Computed properties of Cs2ZnSnSe4 (I-42m)

Cs2ZnSnSe4 was built from Cs2ZnSnTe4 (I-42m; itself a constructed crystal) by replacing Te by Se.

Method
HSE06: hybrid DFT (our DFT code), gave the structure
r2SCAN: meta-GGA DFT (our DFT code), relaxed for itself
r2SCAN+D3(BJ)+SOC: meta-GGA DFT (our DFT code), relaxed for itself

Computing times, on virtual CPUs of a shared AMD EPYC server
Method | k-points | One run
HSE06 (our DFT code) | 3×3×3 | 2.2 min on 1 CPU
r2SCAN (our DFT code) | 5×5×5 | 96 s on 1 CPU
r2SCAN+D3(BJ)+SOC (our DFT code) | 5×5×5 | 2.3 min on 2 CPUs
RS-DDH (VASP) | 3×3×3 | not given
One run is the wall time to compute the 8-atom cell from scratch, at fixed geometry with those k-points, plus any analysis of its bands, orbitals and charges, which differs between methods. One run of RS-DDH (VASP) leaves out the run for its permittivity. Semilocal runs correct the energies, forces and stresses of HSE06 (our DFT code) for a coarse k-mesh, and a single run's time leaves them out.

The HSE06 k-mesh is coarse, which can put its gap about 0.05 eV off.

Properties
Band gap (eV): HSE06 gives 2.73, r2SCAN gives 2.13, r2SCAN+D3(BJ)+SOC gives 1.96
Formation energy (eV/atom): HSE06 gives −0.947, r2SCAN gives −1.003, r2SCAN+D3(BJ)+SOC gives −1.008
Volume per atom (Å³): HSE06 gives 33.24, r2SCAN gives 32.72, r2SCAN+D3(BJ)+SOC gives 31.75
Bulk modulus (GPa): HSE06 gives 19, r2SCAN gives 22
Harmonic-mean electron mass (m_e): r2SCAN+D3(BJ)+SOC gives 0.566
Harmonic-mean hole mass (m_e): r2SCAN gives 0.69, r2SCAN+D3(BJ)+SOC gives 0.61

GAM in the program VASP disagrees on the harmonic-mean electron mass, giving 0.288 m_e.

Stability
At 0 K, PBEsol in our DFT code finds no imaginary vibration at the zone centre.

Structure
The crystal is tetragonal (I-42m). Its primitive cell in POSCAR format:
Cs2ZnSnSe4
1.0
-4.3644 4.3644 3.4906
4.3644 -4.3644 3.4906
4.3644 4.3644 -3.4906
Zn Sn Se Cs
1 1 4 2
Direct
0 0 0
0.5 0.5 0
0.9008 0.9008 0.3012
0.4005 0.0992 0
0.5995 0.5995 0.6988
0.0992 0.4005 0
0 0.5 0.5
0.5 0 0.5

Zn has 4 Se at 2.55 Å; Sn has 4 Se at 2.55 Å.